Relaxed structures from a DFT study of Mn at the (11-22)[1-100] symmetric tilt grain boundary in hcp Ru

They can include metastable forms and reference structures, such as a clean host or a free molecule. Learned potentials proposed many of the starting structures, and made any amorphous part.

A periodic cell (MnRu175, net moment 1.9 μB), relaxed in r2SCAN with the first 24 atoms held:
176
Lattice="9.3673 5.0477 0 0 10.0955 0 0 0 25.3809" pbc="T T T"
Ru 0.763 2.331 0
Ru 1.579 4.855 0
Ru 6.263 4.855 0
Ru 0.763 7.378 0
Ru 5.446 7.378 0
Ru 1.579 9.902 0
Ru 6.263 9.902 0
Ru 5.446 12.426 0
Ru 3.11 3.063 1.249
Ru 3.916 5.587 1.249
Ru 8.599 5.587 1.249
Ru 3.11 8.111 1.249
Ru 7.793 8.111 1.249
Ru 3.916 10.635 1.249
Ru 8.599 10.635 1.249
Ru 7.793 13.159 1.249
Ru 3.11 3.063 24.132
Ru 3.916 5.587 24.132
Ru 8.599 5.587 24.132
Ru 3.11 8.111 24.132
Ru 7.793 8.111 24.132
Ru 3.916 10.635 24.132
Ru 8.599 10.635 24.132
Ru 7.793 13.159 24.132
Ru 1.579 1.25 2.323
Ru 0.762 3.772 2.325
Ru 5.446 3.772 2.325
Ru 1.58 6.296 2.322
Ru 6.263 6.297 2.323
Ru 0.762 8.82 2.326
Ru 5.446 8.819 2.325
Ru 6.263 11.344 2.322
Ru 3.119 4.497 3.507
Ru 7.802 4.496 3.506
Ru 3.906 7.02 3.506
Ru 8.591 7.019 3.504
Ru 3.119 9.544 3.507
Ru 7.802 9.544 3.507
Ru 3.906 12.067 3.505
Ru 8.59 12.068 3.506
Ru 1.562 2.69 4.625
Ru 0.782 5.218 4.624
Ru 5.465 5.217 4.625
Ru 1.562 7.742 4.624
Ru 6.244 7.739 4.624
Ru 0.783 10.265 4.625
Ru 5.466 10.265 4.625
Ru 6.245 12.787 4.625
Ru 3.905 3.429 5.787
Ru 3.122 5.952 5.789
Ru 7.806 5.955 5.786
Ru 3.905 8.477 5.782
Ru 8.589 8.479 5.785
Ru 3.122 11.005 5.785
Ru 7.804 11.003 5.785
Ru 8.589 13.526 5.782
Ru 0.778 1.621 6.904
Ru 1.562 4.142 6.905
Ru 6.247 4.139 6.907
Ru 0.78 6.665 6.91
Ru 5.466 6.666 6.909
Ru 1.561 9.187 6.915
Ru 6.248 9.188 6.907
Ru 5.464 11.713 6.909
Ru 3.123 2.352 8.074
Ru 3.903 4.879 8.065
Ru 8.588 4.878 8.068
Ru 3.126 7.405 8.068
Ru 7.807 7.403 8.064
Ru 3.904 9.928 8.069
Ru 8.585 9.927 8.065
Ru 7.807 12.446 8.071
Ru 0.785 3.076 9.196
Ru 5.461 3.077 9.19
Ru 1.569 5.593 9.19
Ru 6.259 5.599 9.189
Ru 0.778 8.122 9.187
Ru 5.464 8.125 9.187
Ru 1.574 10.643 9.172
Ru 6.245 10.646 9.194
Ru 3.106 3.815 10.368
Ru 3.922 6.324 10.366
Ru 8.586 6.314 10.356
Ru 3.106 8.844 10.373
Ru 7.795 8.84 10.372
Ru 3.917 11.372 10.36
Ru 8.609 11.366 10.367
Ru 7.79 13.888 10.367
Mn 1.564 1.964 11.438
Ru 0.765 4.514 11.429
Ru 5.457 4.51 11.446
Ru 1.576 7.034 11.442
Ru 6.26 7.035 11.446
Ru 0.777 9.558 11.445
Ru 5.451 9.554 11.444
Ru 6.257 12.078 11.444
Ru 3.926 2.714 12.703
Ru 3.105 5.238 12.685
Ru 7.792 5.238 12.687
Ru 3.921 7.759 12.696
Ru 8.625 7.754 12.692
Ru 3.108 10.289 12.691
Ru 7.791 10.284 12.694
Ru 8.603 12.809 12.694
Ru 1.581 1.987 13.937
Ru 0.773 4.506 13.934
Ru 5.46 4.507 13.938
Ru 1.578 7.032 13.941
Ru 6.264 7.033 13.938
Ru 0.773 9.555 13.933
Ru 5.453 9.554 13.938
Ru 6.262 12.08 13.942
Ru 3.109 3.797 15.013
Ru 3.926 6.32 15.015
Ru 8.608 6.321 15.012
Ru 3.109 8.841 15.018
Ru 7.79 8.848 15.016
Ru 3.925 11.37 15.013
Ru 8.608 11.368 15.014
Ru 7.792 13.891 15.018
Ru 0.779 3.077 16.192
Ru 5.462 3.075 16.196
Ru 1.568 5.599 16.196
Ru 6.252 5.598 16.196
Ru 0.779 8.123 16.194
Ru 5.462 8.122 16.195
Ru 1.569 10.649 16.19
Ru 6.251 10.645 16.197
Ru 3.124 2.356 17.312
Ru 3.906 4.878 17.314
Ru 8.59 4.879 17.314
Ru 3.124 7.404 17.311
Ru 7.809 7.402 17.313
Ru 3.906 9.927 17.315
Ru 8.591 9.921 17.31
Ru 7.809 12.451 17.313
Ru 0.782 1.618 18.472
Ru 1.564 4.141 18.475
Ru 6.248 4.142 18.475
Ru 0.782 6.665 18.474
Ru 5.465 6.665 18.474
Ru 1.564 9.191 18.474
Ru 6.248 9.189 18.475
Ru 5.465 11.713 18.474
Ru 3.907 3.429 19.596
Ru 3.123 5.954 19.597
Ru 7.808 5.954 19.596
Ru 3.907 8.477 19.596
Ru 8.591 8.477 19.597
Ru 3.123 11.001 19.596
Ru 7.808 11.001 19.595
Ru 8.591 13.524 19.596
Ru 1.563 2.692 20.758
Ru 0.782 5.216 20.756
Ru 5.465 5.216 20.757
Ru 1.563 7.739 20.759
Ru 6.247 7.739 20.759
Ru 0.782 10.263 20.756
Ru 5.466 10.264 20.758
Ru 6.247 12.787 20.759
Ru 3.12 4.497 21.875
Ru 7.804 4.497 21.874
Ru 3.908 7.02 21.876
Ru 8.593 7.02 21.875
Ru 3.12 9.545 21.875
Ru 7.804 9.545 21.875
Ru 3.908 12.067 21.875
Ru 8.592 12.068 21.875
Ru 1.58 1.25 23.057
Ru 0.763 3.772 23.056
Ru 5.446 3.773 23.056
Ru 1.58 6.298 23.057
Ru 6.264 6.298 23.056
Ru 0.763 8.82 23.056
Ru 5.446 8.82 23.056
Ru 6.264 11.346 23.057

A periodic cell (MnRu175, net moment 2 μB), relaxed in r2SCAN with the first 24 atoms held:
176
Lattice="9.3673 5.0477 0 0 10.0955 0 0 0 25.3809" pbc="T T T"
Ru 0.763 2.331 0
Ru 1.579 4.855 0
Ru 6.263 4.855 0
Ru 0.763 7.378 0
Ru 5.446 7.378 0
Ru 1.579 9.902 0
Ru 6.263 9.902 0
Ru 5.446 12.426 0
Ru 3.11 3.063 1.249
Ru 3.916 5.587 1.249
Ru 8.599 5.587 1.249
Ru 3.11 8.111 1.249
Ru 7.793 8.111 1.249
Ru 3.916 10.635 1.249
Ru 8.599 10.635 1.249
Ru 7.793 13.159 1.249
Ru 3.11 3.063 24.132
Ru 3.916 5.587 24.132
Ru 8.599 5.587 24.132
Ru 3.11 8.111 24.132
Ru 7.793 8.111 24.132
Ru 3.916 10.635 24.132
Ru 8.599 10.635 24.132
Ru 7.793 13.159 24.132
Ru 1.579 1.25 2.322
Ru 0.761 3.769 2.326
Ru 5.447 3.771 2.325
Ru 1.579 6.296 2.321
Ru 6.262 6.297 2.322
Ru 0.762 8.822 2.325
Ru 5.445 8.819 2.326
Ru 6.263 11.344 2.322
Ru 3.119 4.496 3.507
Ru 7.803 4.496 3.505
Ru 3.908 7.019 3.504
Ru 8.591 7.02 3.504
Ru 3.118 9.544 3.505
Ru 7.803 9.544 3.508
Ru 3.906 12.066 3.506
Ru 8.589 12.063 3.508
Ru 1.561 2.693 4.622
Ru 0.781 5.219 4.621
Ru 5.465 5.217 4.624
Ru 1.562 7.739 4.625
Ru 6.246 7.739 4.623
Ru 0.783 10.262 4.633
Ru 5.466 10.264 4.624
Ru 6.244 12.788 4.623
Ru 3.906 3.43 5.782
Ru 3.126 5.957 5.783
Ru 7.808 5.956 5.785
Ru 3.906 8.473 5.785
Ru 8.59 8.476 5.788
Ru 3.122 11.004 5.785
Ru 7.804 11.003 5.783
Ru 8.589 13.524 5.783
Ru 0.778 1.617 6.908
Ru 6.247 4.141 6.905
Ru 1.563 4.151 6.903
Ru 0.781 6.656 6.914
Ru 5.47 6.665 6.912
Ru 1.563 9.188 6.906
Ru 6.246 9.189 6.907
Ru 5.458 11.714 6.91
Ru 3.132 2.353 8.068
Ru 3.902 4.873 8.068
Ru 8.589 4.878 8.07
Ru 3.125 7.406 8.065
Ru 7.808 7.4 8.063
Ru 3.905 9.922 8.067
Ru 8.592 9.931 8.062
Ru 7.808 12.455 8.066
Mn 0.773 3.069 9.172
Ru 5.464 3.074 9.186
Ru 1.567 5.604 9.177
Ru 6.251 5.597 9.184
Ru 0.777 8.122 9.186
Ru 5.463 8.121 9.187
Ru 1.567 10.638 9.192
Ru 6.25 10.644 9.183
Ru 3.106 3.792 10.361
Ru 3.922 6.321 10.364
Ru 8.609 6.312 10.369
Ru 3.107 8.841 10.371
Ru 7.785 8.849 10.373
Ru 3.923 11.371 10.365
Ru 8.61 11.367 10.365
Ru 7.791 13.887 10.371
Ru 1.572 1.989 11.436
Ru 0.765 4.49 11.434
Ru 5.442 4.505 11.438
Ru 1.574 7.027 11.442
Ru 6.257 7.026 11.441
Ru 0.769 9.561 11.439
Ru 5.461 9.551 11.437
Ru 6.26 12.075 11.442
Ru 3.928 2.713 12.696
Ru 3.11 5.238 12.695
Ru 7.79 5.238 12.692
Ru 3.924 7.765 12.689
Ru 8.607 7.76 12.69
Ru 3.105 10.289 12.69
Ru 7.791 10.287 12.692
Ru 8.607 12.81 12.693
Ru 1.578 1.984 13.936
Ru 0.771 4.51 13.932
Ru 5.457 4.507 13.937
Ru 1.577 7.032 13.937
Ru 6.26 7.032 13.938
Ru 0.772 9.555 13.939
Ru 5.453 9.556 13.937
Ru 6.263 12.079 13.94
Ru 3.108 3.797 15.014
Ru 3.924 6.321 15.015
Ru 8.607 6.322 15.015
Ru 3.106 8.844 15.014
Ru 7.791 8.845 15.014
Ru 3.924 11.37 15.014
Ru 8.608 11.369 15.017
Ru 7.792 13.892 15.013
Ru 0.78 3.075 16.188
Ru 5.462 3.075 16.194
Ru 1.568 5.599 16.195
Ru 6.251 5.598 16.195
Ru 0.779 8.122 16.195
Ru 5.462 8.123 16.194
Ru 1.567 10.646 16.198
Ru 6.251 10.646 16.196
Ru 3.124 2.355 17.312
Ru 3.905 4.879 17.313
Ru 8.589 4.878 17.313
Ru 3.125 7.404 17.312
Ru 7.809 7.403 17.312
Ru 3.906 9.927 17.313
Ru 8.589 9.927 17.313
Ru 7.808 12.451 17.314
Ru 0.78 1.618 18.474
Ru 1.563 4.141 18.473
Ru 6.247 4.141 18.475
Ru 0.781 6.665 18.474
Ru 5.465 6.666 18.473
Ru 1.564 9.189 18.474
Ru 6.248 9.189 18.474
Ru 5.464 11.713 18.474
Ru 3.907 3.429 19.596
Ru 3.123 5.953 19.596
Ru 7.807 5.954 19.596
Ru 3.906 8.476 19.596
Ru 8.59 8.477 19.596
Ru 3.123 11.001 19.596
Ru 7.807 11.001 19.595
Ru 8.59 13.525 19.596
Ru 1.563 2.692 20.758
Ru 0.782 5.216 20.757
Ru 5.465 5.216 20.757
Ru 1.563 7.739 20.758
Ru 6.246 7.739 20.758
Ru 0.782 10.264 20.756
Ru 5.465 10.263 20.757
Ru 6.246 12.787 20.758
Ru 3.12 4.497 21.874
Ru 7.803 4.497 21.874
Ru 3.908 7.02 21.875
Ru 8.592 7.02 21.876
Ru 3.119 9.544 21.875
Ru 7.803 9.544 21.874
Ru 3.908 12.067 21.876
Ru 8.592 12.068 21.875
Ru 1.58 1.25 23.056
Ru 0.763 3.773 23.056
Ru 5.446 3.773 23.056
Ru 1.58 6.298 23.057
Ru 6.264 6.298 23.057
Ru 0.762 8.821 23.055
Ru 5.446 8.82 23.055
Ru 6.264 11.346 23.057

A periodic cell (MnRu175, net moment 2 μB), relaxed in r2SCAN with the first 24 atoms held:
176
Lattice="9.3673 5.0477 0 0 10.0955 0 0 0 25.3809" pbc="T T T"
Ru 0.763 2.331 0
Ru 1.579 4.855 0
Ru 6.263 4.855 0
Ru 0.763 7.378 0
Ru 5.446 7.378 0
Ru 1.579 9.902 0
Ru 6.263 9.902 0
Ru 5.446 12.426 0
Ru 3.11 3.063 1.249
Ru 3.916 5.587 1.249
Ru 8.599 5.587 1.249
Ru 3.11 8.111 1.249
Ru 7.793 8.111 1.249
Ru 3.916 10.635 1.249
Ru 8.599 10.635 1.249
Ru 7.793 13.159 1.249
Ru 3.11 3.063 24.132
Ru 3.916 5.587 24.132
Ru 8.599 5.587 24.132
Ru 3.11 8.111 24.132
Ru 7.793 8.111 24.132
Ru 3.916 10.635 24.132
Ru 8.599 10.635 24.132
Ru 7.793 13.159 24.132
Ru 1.579 1.25 2.323
Ru 0.763 3.772 2.326
Ru 5.447 3.773 2.326
Ru 1.579 6.299 2.323
Ru 6.263 6.298 2.325
Ru 0.762 8.821 2.325
Ru 5.446 8.819 2.326
Ru 6.263 11.344 2.322
Ru 3.119 4.498 3.505
Ru 7.802 4.497 3.506
Ru 3.907 7.021 3.505
Ru 8.59 7.019 3.505
Ru 3.119 9.545 3.506
Ru 7.803 9.544 3.506
Ru 3.907 12.065 3.506
Ru 8.591 12.067 3.505
Ru 1.562 2.693 4.624
Ru 0.781 5.219 4.623
Ru 5.466 5.214 4.628
Ru 1.562 7.741 4.623
Ru 6.244 7.74 4.622
Ru 0.783 10.265 4.625
Ru 5.466 10.268 4.623
Ru 6.246 12.787 4.625
Ru 3.907 3.433 5.779
Ru 3.123 5.956 5.787
Ru 7.807 5.956 5.785
Ru 3.906 8.477 5.792
Ru 8.591 8.478 5.783
Ru 3.122 11.005 5.782
Ru 7.806 11.003 5.785
Ru 8.59 13.525 5.783
Ru 0.781 1.619 6.907
Ru 1.561 4.145 6.905
Ru 6.249 4.142 6.904
Ru 0.781 6.661 6.911
Ru 5.465 6.665 6.908
Ru 1.564 9.19 6.906
Ru 6.247 9.19 6.906
Ru 5.463 11.712 6.911
Ru 3.126 2.366 8.064
Ru 3.905 4.87 8.073
Ru 8.594 4.88 8.068
Ru 3.126 7.403 8.069
Ru 7.81 7.404 8.067
Ru 3.909 9.926 8.062
Ru 8.583 9.926 8.07
Ru 7.808 12.453 8.069
Ru 0.784 3.072 9.187
Ru 5.46 3.084 9.182
Ru 1.567 5.602 9.184
Ru 6.251 5.602 9.185
Ru 0.78 8.124 9.187
Ru 5.463 8.123 9.187
Ru 1.57 10.646 9.186
Ru 6.247 10.645 9.182
Ru 3.108 3.798 10.36
Ru 3.926 6.318 10.367
Ru 8.608 6.324 10.364
Ru 3.115 8.835 10.383
Ru 7.791 8.846 10.367
Mn 3.921 11.374 10.368
Ru 8.607 11.371 10.367
Ru 7.792 13.892 10.367
Ru 1.574 1.977 11.441
Ru 0.771 4.509 11.442
Ru 5.453 4.506 11.441
Ru 1.575 7.033 11.445
Ru 6.263 7.031 11.445
Ru 5.454 9.543 11.433
Ru 0.774 9.557 11.439
Ru 6.268 12.084 11.448
Ru 3.921 2.71 12.7
Ru 3.109 5.238 12.689
Ru 7.792 5.238 12.694
Ru 3.926 7.769 12.687
Ru 8.617 7.757 12.688
Ru 3.108 10.276 12.703
Ru 7.79 10.284 12.693
Ru 8.602 12.806 12.686
Ru 1.582 1.98 13.938
Ru 0.771 4.507 13.94
Ru 5.456 4.507 13.94
Ru 1.573 7.027 13.938
Ru 6.262 7.032 13.938
Ru 0.764 9.551 13.941
Ru 5.449 9.554 13.937
Ru 6.256 12.077 13.943
Ru 3.111 3.793 15.009
Ru 3.925 6.32 15.018
Ru 8.606 6.32 15.018
Ru 3.105 8.844 15.011
Ru 7.792 8.842 15.013
Ru 3.924 11.367 15.018
Ru 8.609 11.367 15.018
Ru 7.79 13.891 15.014
Ru 0.778 3.072 16.194
Ru 5.462 3.074 16.198
Ru 1.568 5.594 16.195
Ru 6.251 5.597 16.197
Ru 0.778 8.12 16.196
Ru 5.461 8.12 16.195
Ru 1.566 10.643 16.197
Ru 6.25 10.642 16.197
Ru 3.123 2.353 17.313
Ru 3.904 4.878 17.314
Ru 8.589 4.877 17.314
Ru 3.123 7.401 17.313
Ru 7.807 7.402 17.313
Ru 3.905 9.925 17.315
Ru 8.589 9.926 17.314
Ru 7.807 12.448 17.313
Ru 0.781 1.616 18.474
Ru 1.563 4.14 18.474
Ru 6.248 4.14 18.475
Ru 0.781 6.664 18.475
Ru 5.464 6.664 18.474
Ru 1.563 9.187 18.474
Ru 6.247 9.188 18.475
Ru 5.464 11.713 18.475
Ru 3.906 3.428 19.597
Ru 3.123 5.952 19.596
Ru 7.807 5.952 19.596
Ru 3.906 8.476 19.596
Ru 8.59 8.476 19.597
Ru 3.123 11 19.596
Ru 7.806 11 19.596
Ru 8.59 13.524 19.597
Ru 1.563 2.69 20.758
Ru 0.782 5.214 20.758
Ru 5.465 5.215 20.758
Ru 1.562 7.738 20.759
Ru 6.246 7.738 20.759
Ru 0.781 10.263 20.758
Ru 5.465 10.262 20.758
Ru 6.246 12.786 20.759
Ru 3.12 4.496 21.875
Ru 7.803 4.496 21.875
Ru 3.908 7.019 21.876
Ru 8.592 7.02 21.876
Ru 3.12 9.543 21.875
Ru 7.803 9.544 21.875
Ru 3.908 12.067 21.876
Ru 8.592 12.067 21.876
Ru 1.58 1.25 23.058
Ru 0.762 3.772 23.056
Ru 5.446 3.772 23.056
Ru 1.58 6.297 23.057
Ru 6.263 6.298 23.057
Ru 0.763 8.82 23.056
Ru 5.446 8.82 23.056
Ru 6.264 11.345 23.057

A periodic cell (MnRu175, net moment 2.2 μB), relaxed in r2SCAN with the first 24 atoms held:
176
Lattice="9.3673 5.0477 0 0 10.0955 0 0 0 25.3809" pbc="T T T"
Ru 0.763 2.331 0
Ru 1.579 4.855 0
Ru 6.263 4.855 0
Ru 0.763 7.378 0
Ru 5.446 7.378 0
Ru 1.579 9.902 0
Ru 6.263 9.902 0
Ru 5.446 12.426 0
Ru 3.11 3.063 1.249
Ru 3.916 5.587 1.249
Ru 8.599 5.587 1.249
Ru 3.11 8.111 1.249
Ru 7.793 8.111 1.249
Ru 3.916 10.635 1.249
Ru 8.599 10.635 1.249
Ru 7.793 13.159 1.249
Ru 3.11 3.063 24.132
Ru 3.916 5.587 24.132
Ru 8.599 5.587 24.132
Ru 3.11 8.111 24.132
Ru 7.793 8.111 24.132
Ru 3.916 10.635 24.132
Ru 8.599 10.635 24.132
Ru 7.793 13.159 24.132
Ru 1.579 1.249 2.323
Ru 0.762 3.771 2.325
Ru 5.446 3.771 2.326
Ru 1.579 6.297 2.322
Ru 6.263 6.296 2.322
Ru 0.762 8.819 2.325
Ru 5.446 8.82 2.326
Ru 6.263 11.345 2.323
Ru 3.119 4.496 3.506
Ru 7.803 4.496 3.506
Ru 3.907 7.019 3.505
Ru 8.59 7.019 3.505
Ru 3.119 9.544 3.507
Ru 7.802 9.544 3.506
Ru 3.907 12.067 3.505
Ru 8.59 12.066 3.505
Ru 1.562 2.692 4.623
Ru 0.782 5.217 4.624
Ru 5.466 5.217 4.625
Ru 1.562 7.74 4.625
Ru 6.245 7.74 4.625
Ru 0.782 10.265 4.625
Ru 5.466 10.264 4.626
Ru 6.245 12.787 4.624
Ru 3.905 3.428 5.785
Ru 3.123 5.955 5.784
Ru 7.806 5.954 5.785
Ru 3.906 8.478 5.782
Ru 8.589 8.477 5.784
Ru 3.123 11.002 5.785
Ru 7.806 11.002 5.785
Ru 8.59 13.524 5.784
Ru 0.78 1.617 6.909
Ru 1.564 4.141 6.907
Ru 6.246 4.14 6.91
Ru 0.78 6.666 6.907
Ru 5.464 6.662 6.911
Ru 1.563 9.189 6.906
Ru 6.247 9.187 6.907
Ru 5.465 11.714 6.907
Ru 3.124 2.356 8.067
Ru 3.905 4.877 8.065
Ru 8.586 4.876 8.066
Ru 3.125 7.401 8.069
Ru 7.81 7.404 8.069
Ru 3.903 9.926 8.074
Ru 8.59 9.924 8.066
Ru 7.808 12.45 8.067
Ru 0.78 3.077 9.187
Ru 5.463 3.074 9.195
Ru 1.566 5.599 9.185
Ru 6.252 5.599 9.185
Ru 0.781 8.118 9.186
Ru 5.462 8.121 9.188
Ru 1.569 10.646 9.185
Ru 6.25 10.647 9.184
Ru 3.107 3.802 10.374
Ru 3.923 6.31 10.373
Ru 8.614 6.326 10.367
Ru 3.109 8.84 10.366
Ru 7.793 8.847 10.368
Ru 3.924 11.362 10.355
Ru 8.605 11.372 10.371
Ru 7.793 13.897 10.37
Ru 1.558 1.978 11.45
Ru 0.776 4.508 11.443
Ru 5.459 4.512 11.439
Ru 1.575 7.034 11.439
Ru 6.262 7.034 11.439
Ru 0.771 9.553 11.441
Ru 5.454 9.554 11.443
Ru 6.271 12.076 11.439
Mn 3.934 2.664 12.691
Ru 7.799 5.241 12.691
Ru 3.114 5.256 12.691
Ru 3.922 7.761 12.693
Ru 8.604 7.767 12.692
Ru 3.107 10.275 12.692
Ru 7.795 10.287 12.692
Ru 8.614 12.811 12.692
Ru 1.561 1.98 13.932
Ru 0.775 4.508 13.939
Ru 5.459 4.512 13.942
Ru 1.578 7.035 13.942
Ru 6.264 7.036 13.943
Ru 0.771 9.553 13.94
Ru 5.454 9.554 13.939
Ru 6.272 12.077 13.943
Ru 3.108 3.803 15.01
Ru 3.924 6.309 15.008
Ru 8.615 6.325 15.015
Ru 3.109 8.839 15.018
Ru 7.793 8.847 15.016
Ru 3.924 11.361 15.027
Ru 8.605 11.371 15.011
Ru 7.793 13.896 15.015
Ru 0.78 3.077 16.196
Ru 5.462 3.074 16.187
Ru 1.566 5.599 16.197
Ru 6.252 5.599 16.196
Ru 0.779 8.118 16.197
Ru 5.461 8.121 16.195
Ru 1.569 10.647 16.197
Ru 6.25 10.647 16.198
Ru 3.124 2.357 17.314
Ru 3.907 4.878 17.316
Ru 8.588 4.878 17.315
Ru 3.125 7.401 17.312
Ru 7.809 7.404 17.312
Ru 3.905 9.927 17.307
Ru 8.591 9.925 17.315
Ru 7.808 12.451 17.314
Ru 0.78 1.618 18.474
Ru 1.564 4.143 18.475
Ru 6.246 4.141 18.472
Ru 0.78 6.667 18.475
Ru 5.464 6.662 18.471
Ru 1.563 9.191 18.476
Ru 6.247 9.188 18.475
Ru 5.464 11.715 18.475
Ru 3.906 3.428 19.595
Ru 3.123 5.955 19.598
Ru 7.806 5.954 19.596
Ru 3.907 8.479 19.598
Ru 8.59 8.477 19.597
Ru 3.124 11.002 19.596
Ru 7.806 11.001 19.597
Ru 8.591 13.524 19.597
Ru 1.563 2.691 20.759
Ru 0.782 5.216 20.758
Ru 5.465 5.216 20.757
Ru 1.563 7.741 20.758
Ru 6.246 7.74 20.758
Ru 0.781 10.264 20.758
Ru 5.466 10.263 20.756
Ru 6.247 12.787 20.759
Ru 3.12 4.497 21.875
Ru 7.803 4.497 21.875
Ru 3.908 7.019 21.876
Ru 8.592 7.02 21.876
Ru 3.12 9.544 21.874
Ru 7.803 9.545 21.875
Ru 3.909 12.067 21.876
Ru 8.592 12.068 21.876
Ru 1.58 1.25 23.057
Ru 0.763 3.773 23.056
Ru 5.446 3.772 23.055
Ru 1.58 6.298 23.058
Ru 6.263 6.298 23.058
Ru 0.763 8.82 23.056
Ru 5.446 8.821 23.056
Ru 6.263 11.347 23.057

A slab (MnRu175, net moment 1.9 μB), relaxed in r2SCAN with the first 24 atoms held:
176
Lattice="9.3673 5.0477 0 0 10.0955 0 0 0 36.82" pbc="T T F"
Ru 3.11 3.058 16.586
Ru 3.917 5.582 16.586
Ru 8.601 5.582 16.586
Ru 3.11 8.106 16.586
Ru 7.793 8.106 16.586
Ru 3.917 10.629 16.586
Ru 8.601 10.63 16.586
Ru 7.793 13.153 16.586
Ru 0.765 2.327 17.836
Ru 1.579 4.851 17.836
Ru 6.262 4.851 17.836
Ru 0.765 7.375 17.836
Ru 5.448 7.375 17.836
Ru 1.579 9.899 17.836
Ru 6.262 9.899 17.836
Ru 5.448 12.423 17.836
Ru 3.112 3.066 19.086
Ru 3.915 5.59 19.086
Ru 8.599 5.59 19.086
Ru 3.112 8.114 19.086
Ru 7.795 8.114 19.086
Ru 3.915 10.637 19.086
Ru 8.599 10.637 19.086
Ru 7.795 13.161 19.086
Ru 1.539 1.993 6.497
Ru 0.804 4.513 6.497
Ru 5.488 4.513 6.497
Ru 1.539 7.041 6.497
Ru 6.223 7.041 6.497
Ru 0.804 9.56 6.497
Ru 5.488 9.56 6.497
Ru 6.223 12.088 6.497
Ru 3.141 3.807 7.473
Ru 3.887 6.331 7.471
Ru 8.57 6.331 7.471
Ru 3.141 8.855 7.473
Ru 7.825 8.855 7.473
Ru 3.887 11.379 7.471
Ru 8.57 11.379 7.471
Ru 7.825 13.903 7.473
Ru 0.764 3.061 8.645
Ru 5.447 3.061 8.645
Ru 1.58 5.585 8.644
Ru 6.264 5.585 8.643
Ru 0.764 8.108 8.645
Ru 5.447 8.108 8.645
Ru 1.58 10.633 8.644
Ru 6.264 10.633 8.643
Ru 3.132 2.359 9.763
Ru 3.895 4.883 9.761
Ru 8.579 4.882 9.761
Ru 3.132 7.407 9.763
Ru 7.815 7.407 9.762
Ru 3.895 9.93 9.761
Ru 8.579 9.93 9.761
Ru 7.815 12.454 9.762
Ru 0.779 1.607 10.931
Ru 1.565 4.131 10.931
Ru 6.248 4.131 10.931
Ru 0.779 6.655 10.931
Ru 5.463 6.655 10.931
Ru 1.565 9.179 10.931
Ru 6.249 9.179 10.931
Ru 5.463 11.703 10.931
Ru 3.905 3.428 12.053
Ru 3.122 5.951 12.052
Ru 7.806 5.951 12.052
Ru 3.905 8.475 12.053
Ru 8.589 8.475 12.053
Ru 3.122 10.999 12.052
Ru 7.805 10.999 12.052
Ru 8.589 13.523 12.053
Ru 1.561 2.684 13.21
Ru 0.783 5.208 13.21
Ru 5.466 5.208 13.21
Ru 1.561 7.732 13.21
Ru 6.245 7.731 13.21
Ru 0.783 10.256 13.21
Ru 5.466 10.256 13.21
Ru 6.245 12.779 13.21
Ru 3.119 4.49 14.332
Ru 7.803 4.49 14.332
Ru 3.91 7.013 14.333
Ru 8.593 7.013 14.333
Ru 3.119 9.537 14.332
Ru 7.803 9.538 14.332
Ru 3.91 12.06 14.333
Ru 8.593 12.06 14.333
Ru 1.58 1.245 15.513
Ru 0.765 3.768 15.511
Ru 5.448 3.768 15.511
Ru 1.58 6.293 15.513
Ru 6.263 6.293 15.513
Ru 0.765 8.816 15.511
Ru 5.448 8.816 15.511
Ru 6.263 11.34 15.513
Ru 1.581 1.254 20.162
Ru 0.763 3.776 20.163
Ru 5.446 3.776 20.165
Ru 1.581 6.302 20.161
Ru 6.265 6.302 20.161
Ru 0.762 8.824 20.164
Ru 5.446 8.825 20.163
Ru 6.264 11.349 20.163
Ru 3.121 4.499 21.344
Ru 7.805 4.498 21.343
Ru 3.909 7.021 21.341
Ru 8.592 7.02 21.341
Ru 3.122 9.546 21.345
Ru 7.804 9.545 21.343
Ru 3.908 12.068 21.343
Ru 8.592 12.067 21.342
Ru 1.563 2.693 22.46
Ru 0.783 5.217 22.461
Ru 5.465 5.217 22.462
Ru 1.563 7.743 22.462
Ru 6.245 7.741 22.462
Ru 0.782 10.266 22.462
Ru 5.466 10.265 22.465
Ru 6.248 12.788 22.461
Ru 3.907 3.424 23.62
Ru 3.122 5.951 23.616
Ru 7.805 5.951 23.618
Ru 3.908 8.479 23.619
Ru 8.591 8.474 23.618
Ru 3.122 11.003 23.62
Ru 7.806 10.999 23.617
Ru 8.591 13.522 23.618
Ru 6.245 9.202 24.749
Ru 0.786 1.63 24.756
Ru 1.56 4.155 24.754
Ru 6.241 4.152 24.758
Ru 0.782 6.679 24.753
Ru 5.467 6.671 24.761
Ru 1.561 9.204 24.751
Ru 5.467 11.727 24.752
Ru 3.125 2.35 25.898
Ru 3.909 4.872 25.885
Ru 8.59 4.866 25.887
Ru 3.122 7.395 25.888
Ru 7.807 7.394 25.888
Ru 3.905 9.921 25.9
Ru 8.592 9.915 25.887
Ru 7.804 12.438 25.888
Ru 1.555 5.616 27.05
Ru 6.249 5.617 27.044
Ru 0.79 8.132 27.045
Ru 0.789 3.092 27.053
Ru 5.463 3.088 27.062
Ru 5.476 8.133 27.052
Ru 1.558 10.668 27.059
Ru 6.237 10.664 27.055
Ru 3.112 3.808 28.166
Ru 3.92 6.301 28.173
Ru 8.612 6.318 28.171
Ru 3.11 8.826 28.161
Ru 7.79 8.84 28.17
Ru 3.926 11.346 28.175
Ru 8.604 11.364 28.177
Ru 7.796 13.898 28.167
Ru 1.505 2.01 29.344
Ru 0.806 4.546 29.334
Ru 5.482 4.541 29.329
Ru 1.542 7.066 29.335
Ru 6.227 7.065 29.343
Ru 0.795 9.581 29.34
Ru 6.266 12.094 29.309
Ru 5.498 9.588 29.351
Ru 7.831 5.249 30.32
Ru 3.135 5.263 30.324
Ru 3.901 7.765 30.306
Ru 8.562 7.778 30.321
Ru 3.108 10.245 30.32
Ru 7.841 10.295 30.329
Ru 8.573 12.83 30.325
Mn 3.927 2.671 30.451
